Relaxed surfaces of CoNi2 (P-3m1)

Miller indices refer to the conventional cell with roughly a = 2.5 Å, c = 18.2 Å. A slab's termination, or an adsorbate's site, needn't be the most stable one. Unless it was free, the lattice is the bulk crystal's, which may come from another functional.

A (0001) slab (3 Co and 6 Ni atoms, net moment 9.9 μB), relaxed in r2SCAN with the first 5 atoms held:
9
Lattice="2.4614 0 0 -1.2307 2.1316 0 0 0 30.158" pbc="T T F"
Ni 0 1.421 5.784
Co 1.231 0.711 7.776
Co 0 0 9.809
Co 0 1.421 11.835
Ni 1.231 0.711 13.859
Ni 0 0 15.879
Ni 0 1.421 17.887
Ni 1.231 0.711 19.892
Ni 0 0 21.874

A (0001) slab with H2O added as an adsorbate (21 Co, 2 H, 42 Ni and 1 O atoms, net moment 71.2 μB), relaxed in r2SCAN with the first 35 atoms held:
66
Lattice="-1.2307 6.3949 0 -6.1535 2.1316 0 0 0 30.158" pbc="T T F"
Ni -2.461 1.421 5.784
Ni -6.154 3.553 5.784
Ni -3.692 3.553 5.784
Ni -1.231 3.553 5.784
Ni -4.923 5.684 5.784
Ni -2.461 5.684 5.784
Ni -6.154 7.816 5.784
Co -1.231 0.711 7.776
Co -4.923 2.842 7.776
Co -2.461 2.842 7.776
Co -6.154 4.974 7.776
Co -3.692 4.974 7.776
Co -1.231 4.974 7.776
Co -4.923 7.105 7.776
Co 0 0 9.809
Co -3.692 2.132 9.809
Co -1.231 2.132 9.809
Co -4.923 4.263 9.809
Co -2.461 4.263 9.809
Co -6.154 6.395 9.809
Co -3.692 6.395 9.809
Co -2.461 1.421 11.835
Co -6.154 3.553 11.835
Co -3.692 3.553 11.835
Co -1.231 3.553 11.835
Co -4.923 5.684 11.835
Co -2.461 5.684 11.835
Co -6.154 7.816 11.835
Ni -1.231 0.711 13.859
Ni -4.923 2.842 13.859
Ni -2.461 2.842 13.859
Ni -6.154 4.974 13.859
Ni -3.692 4.974 13.859
Ni -1.231 4.974 13.859
Ni -4.923 7.105 13.859
Ni 0 0 15.88
Ni -3.693 2.131 15.879
Ni -1.231 2.132 15.878
Ni -4.923 4.262 15.878
Ni -2.462 4.263 15.878
Ni -6.155 6.395 15.878
Ni -3.692 6.395 15.878
Ni -2.462 1.421 17.885
Ni -6.154 3.55 17.892
Ni -3.694 3.552 17.885
Ni -1.232 3.553 17.886
Ni -4.924 5.684 17.881
Ni -2.46 5.685 17.89
Ni -6.156 7.816 17.893
Ni -1.221 0.705 19.906
Ni -4.934 2.834 19.911
Ni -2.465 2.841 19.874
Ni -6.154 4.973 19.88
Ni -3.693 4.974 19.877
Ni -1.232 4.986 19.909
Ni -4.925 7.106 19.881
Ni -1.237 2.151 21.85
Ni -3.675 2.127 21.863
Ni -2.477 4.248 21.851
Ni -4.917 4.279 21.86
Ni -6.148 6.381 21.865
Ni -3.708 6.392 21.854
Ni -6.151 2.131 21.99
O -1.314 6.413 24.141
H -0.428 0.908 24.302
H -2.065 5.822 24.296

A (0001) slab with H2O added as an adsorbate (21 Co, 2 H, 42 Ni and 1 O atoms, net moment 71.2 μB), relaxed in r2SCAN with the first 35 atoms held:
66
Lattice="-1.2307 6.3949 0 -6.1535 2.1316 0 0 0 30.158" pbc="T T F"
Ni 0 0 5.784
Ni -3.692 2.132 5.784
Ni -1.231 2.132 5.784
Ni -4.923 4.263 5.784
Ni -2.461 4.263 5.784
Ni -6.154 6.395 5.784
Ni -3.692 6.395 5.784
Ni -1.231 0.711 7.765
Ni -4.923 2.842 7.765
Ni -2.461 2.842 7.765
Ni -6.154 4.974 7.765
Ni -3.692 4.974 7.765
Ni -1.231 4.974 7.765
Ni -4.923 7.105 7.765
Ni -2.461 1.421 9.771
Ni -6.154 3.553 9.771
Ni -3.692 3.553 9.771
Ni -1.231 3.553 9.771
Ni -4.923 5.684 9.771
Ni -2.461 5.684 9.771
Ni -6.154 7.816 9.771
Ni 0 0 11.778
Ni -3.692 2.132 11.778
Ni -1.231 2.132 11.778
Ni -4.923 4.263 11.778
Ni -2.461 4.263 11.778
Ni -6.154 6.395 11.778
Ni -3.692 6.395 11.778
Ni -1.231 0.711 13.799
Ni -4.923 2.842 13.799
Ni -2.461 2.842 13.799
Ni -6.154 4.974 13.799
Ni -3.692 4.974 13.799
Ni -1.231 4.974 13.799
Ni -4.923 7.105 13.799
Co -2.461 1.42 15.821
Co -6.153 3.552 15.821
Co -3.691 3.553 15.823
Co -1.231 3.552 15.822
Co -4.923 5.682 15.822
Co -2.463 5.684 15.823
Co -6.154 7.815 15.82
Co -3.692 2.13 17.837
Co -1.23 2.131 17.84
Co -4.921 4.258 17.845
Co -2.458 4.264 17.846
Co -6.152 6.395 17.837
Co -3.695 6.395 17.845
Co -7.383 8.525 17.838
Co -1.233 0.708 19.868
Co -4.923 2.823 19.889
Co -2.464 2.84 19.869
Co -6.148 4.975 19.867
Co -3.692 4.972 19.876
Co -1.215 4.98 19.888
Co -4.936 7.114 19.894
Ni -2.445 1.419 21.863
Ni -1.236 3.536 21.851
Ni -6.161 3.565 21.85
Ni -3.681 3.562 21.858
Ni -4.918 5.667 21.862
Ni -2.474 5.684 21.853
Ni -6.148 7.812 21.967
O -6.224 7.821 24.163
H -5.348 2.313 24.318
H -6.973 7.226 24.307

A (0001) slab with NH3 added as an adsorbate (21 Co, 3 H, 1 N and 42 Ni atoms, net moment 71 μB), relaxed in r2SCAN with the first 35 atoms held:
67
Lattice="-1.2307 6.3949 0 -6.1535 2.1316 0 0 0 30.158" pbc="T T F"
Ni -2.461 1.421 5.784
Ni -6.154 3.553 5.784
Ni -3.692 3.553 5.784
Ni -1.231 3.553 5.784
Ni -4.923 5.684 5.784
Ni -2.461 5.684 5.784
Ni -6.154 7.816 5.784
Co -1.231 0.711 7.776
Co -4.923 2.842 7.776
Co -2.461 2.842 7.776
Co -6.154 4.974 7.776
Co -3.692 4.974 7.776
Co -1.231 4.974 7.776
Co -4.923 7.105 7.776
Co 0 0 9.809
Co -3.692 2.132 9.809
Co -1.231 2.132 9.809
Co -4.923 4.263 9.809
Co -2.461 4.263 9.809
Co -6.154 6.395 9.809
Co -3.692 6.395 9.809
Co -2.461 1.421 11.835
Co -6.154 3.553 11.835
Co -3.692 3.553 11.835
Co -1.231 3.553 11.835
Co -4.923 5.684 11.835
Co -2.461 5.684 11.835
Co -6.154 7.816 11.835
Ni -1.231 0.711 13.859
Ni -4.923 2.842 13.859
Ni -2.461 2.842 13.859
Ni -6.154 4.974 13.859
Ni -3.692 4.974 13.859
Ni -1.231 4.974 13.859
Ni -4.923 7.105 13.859
Ni -3.692 2.132 15.879
Ni -1.231 2.131 15.878
Ni -4.923 4.264 15.879
Ni -2.462 4.264 15.878
Ni -6.153 6.395 15.878
Ni -3.692 6.395 15.882
Ni -1.231 6.394 15.879
Ni -2.461 1.419 17.893
Ni -6.154 3.552 17.886
Ni -3.693 3.553 17.886
Ni -1.231 3.553 17.879
Ni -4.921 5.686 17.893
Ni -2.464 5.685 17.893
Ni -6.152 7.816 17.886
Ni -1.244 0.701 19.914
Ni -4.923 2.842 19.877
Ni -2.462 2.841 19.878
Ni -6.152 4.974 19.878
Ni -3.693 4.99 19.914
Ni -1.232 4.975 19.878
Ni -4.908 7.098 19.914
Ni -6.131 2.126 21.856
Ni -3.698 2.154 21.856
Ni -1.224 2.15 21.855
Ni -4.939 4.247 21.856
Ni -2.449 4.248 21.855
Ni -6.173 6.392 21.855
Ni -3.692 6.395 22.032
N -3.692 6.395 24.071
H -3.597 5.446 24.421
H -4.561 6.787 24.421
H -2.918 6.951 24.421

A (0001) slab with NH3 added as an adsorbate (21 Co, 3 H, 1 N and 42 Ni atoms, net moment 71.1 μB), relaxed in r2SCAN with the first 35 atoms held:
67
Lattice="-1.2307 6.3949 0 -6.1535 2.1316 0 0 0 30.158" pbc="T T F"
Ni 0 0 5.784
Ni -3.692 2.132 5.784
Ni -1.231 2.132 5.784
Ni -4.923 4.263 5.784
Ni -2.461 4.263 5.784
Ni -6.154 6.395 5.784
Ni -3.692 6.395 5.784
Ni -1.231 0.711 7.765
Ni -4.923 2.842 7.765
Ni -2.461 2.842 7.765
Ni -6.154 4.974 7.765
Ni -3.692 4.974 7.765
Ni -1.231 4.974 7.765
Ni -4.923 7.105 7.765
Ni -2.461 1.421 9.771
Ni -6.154 3.553 9.771
Ni -3.692 3.553 9.771
Ni -1.231 3.553 9.771
Ni -4.923 5.684 9.771
Ni -2.461 5.684 9.771
Ni -6.154 7.816 9.771
Ni 0 0 11.778
Ni -3.692 2.132 11.778
Ni -1.231 2.132 11.778
Ni -4.923 4.263 11.778
Ni -2.461 4.263 11.778
Ni -6.154 6.395 11.778
Ni -3.692 6.395 11.778
Ni -1.231 0.711 13.799
Ni -4.923 2.842 13.799
Ni -2.461 2.842 13.799
Ni -6.154 4.974 13.799
Ni -3.692 4.974 13.799
Ni -1.231 4.974 13.799
Ni -4.923 7.105 13.799
Co -2.463 1.422 15.823
Co -6.154 3.553 15.82
Co -3.692 3.552 15.822
Co -1.231 3.553 15.822
Co -4.921 5.686 15.823
Co -2.462 5.684 15.822
Co -6.153 7.814 15.823
Co 0 0 17.836
Co -3.697 2.133 17.847
Co -1.231 2.131 17.836
Co -4.923 4.263 17.836
Co -2.461 4.263 17.841
Co -6.152 6.39 17.847
Co -3.688 6.398 17.847
Co -1.21 0.72 19.892
Co -2.461 2.838 19.867
Co -4.941 2.855 19.892
Co -6.156 4.951 19.892
Co -3.696 4.976 19.867
Co -1.227 4.976 19.867
Co -4.923 7.105 19.876
Ni -2.481 1.424 21.854
Ni -3.673 3.555 21.852
Ni -1.242 3.569 21.852
Ni -4.91 5.699 21.854
Ni -2.469 5.666 21.852
Ni -6.147 7.798 21.854
Ni -6.154 3.553 22.011
N -6.154 3.553 24.068
H -0.78 0.875 24.42
H -5.29 3.151 24.42
H -6.237 4.501 24.42
